Relaxed surfaces of PbTeO3 (C2/c)

Miller indices refer to the conventional cell with roughly a = 26.6 Å, b = 4.6 Å, c = 18.0 Å, beta = 107.0°. A slab's termination, or an adsorbate's site, needn't be the most stable one. Unless it was free, the lattice is the bulk crystal's, which may come from another functional.

A (001) slab (36 O, 12 Pb and 12 Te atoms), relaxed in r2SCAN:
60
Lattice="4.6934 0 0 -2.3467 13.3688 0 0 0 30.2088" pbc="T T F"
O 1.091 4.487 7.306
Pb 1.301 6.741 7.454
O 0.736 1.705 7.903
Pb 3.399 0.729 7.961
Te -1.563 10.319 8.115
O 1.53 9.371 8.276
O 2.528 12.055 8.393
O -0.765 6.973 8.482
Te 1.07 3.336 8.766
O 2.916 2.987 8.941
O 1.663 6.188 9.719
O -0.988 10.144 9.905
Te 3.512 6.021 10.061
O 3.54 0.514 10.237
Pb 0.936 9.005 10.658
Pb -1.522 12.429 10.935
O -1.012 7.457 11.263
Te 3.446 1.921 11.503
O 1.287 11.21 11.66
O 1.608 1.904 11.857
Te 1.027 4.694 12.825
O 2.877 4.99 12.79
O 3.889 0.783 12.945
O 0.38 9.26 13.342
O -0.883 11.829 13.385
Te 0.821 11.078 13.494
Pb -1.23 7.451 13.574
O 0.664 6.269 13.792
Pb 1.054 1.165 14.248
O 0.847 3.54 14.292
O 3.846 1.873 15.916
Pb 3.639 4.248 15.96
O 1.682 12.512 16.416
Pb -1.116 11.33 16.635
Te 1.525 7.703 16.715
O 3.23 6.952 16.824
O 1.967 9.521 16.867
O 0.805 4.629 17.264
O 1.816 0.423 17.419
Te 3.667 0.718 17.384
O 3.085 3.509 18.352
O 1.059 7.571 18.549
Te 1.247 3.492 18.706
O -1.334 11.325 18.946
Pb -0.825 6.352 19.274
Pb 1.411 9.776 19.551
O 1.154 4.898 19.972
Te -1.165 12.76 20.148
O -1.359 8.637 20.303
O 0.683 12.594 20.489
O 1.778 2.425 21.268
Te 3.623 2.076 21.443
O -1.582 11.808 21.727
O -0.181 6.726 21.816
O 0.816 9.41 21.933
Te -0.783 8.462 22.094
Pb 1.294 4.683 22.247
O 3.957 3.707 22.305
Pb 1.046 12.04 22.754
O 3.602 0.925 22.903

A (100) slab (36 O, 12 Pb and 12 Te atoms), relaxed in r2SCAN with the first 20 atoms held:
60
Lattice="4.6934 0 0 0 18.2152 0 0 0 26.6602" pbc="T T F"
O 3.887 1.016 11.86
O 0.807 10.124 11.86
Te 3.64 2.76 12.537
Te 1.054 11.868 12.537
O 1.786 2.763 12.791
O 2.907 11.871 12.791
Te 1.226 5.901 13.045
O 3.065 6.213 12.95
Pb 3.646 8.781 12.982
Te 3.468 15.008 13.045
O 1.629 15.32 12.95
Pb 1.048 17.888 12.982
O 0.794 7.598 13.724
O 3.9 16.705 13.724
O 4.013 2.313 14.325
O 0.68 11.42 14.325
O 1.128 5.052 14.731
O 3.566 14.16 14.731
Pb 1.236 2.868 15.377
Pb 3.457 11.976 15.377
Pb 1.601 6.18 7.434
Pb 3.093 15.287 7.434
O 1.529 4.012 7.781
O 3.165 13.12 7.781
O 4.15 6.537 8.259
O 0.543 15.645 8.259
O 0.952 1.511 9.036
O 3.741 10.619 9.036
Te 1.331 3.279 9.495
Te 3.362 12.386 9.495
Pb 3.683 0.53 9.606
Pb 1.011 9.638 9.606
O 1.911 6.328 9.74
O 2.783 15.436 9.74
O 3.141 2.931 9.875
O 1.552 12.039 9.875
Te 3.773 6.291 10.091
Te 0.92 15.399 10.091
O 3.997 8.043 10.694
O 0.696 17.151 10.694
O 3.265 8.707 15.712
O 1.429 17.814 15.712
Pb 3.921 6.275 15.927
Pb 0.772 15.382 15.927
Te 1.682 9.023 16.661
Te 3.011 18.13 16.661
O 4.101 3.807 16.896
O 0.592 12.914 16.896
O 1.175 7.185 16.956
O 3.518 16.292 16.956
O 2.341 0.003 18.376
O 2.352 9.11 18.376
O 3.678 6.005 18.598
O 1.015 15.112 18.598
Te 4.134 4.152 18.722
Te 0.559 13.26 18.722
O 1.257 4.538 18.907
O 3.437 13.646 18.907
Pb 1.627 6.895 19.242
Pb 3.066 16.003 19.242
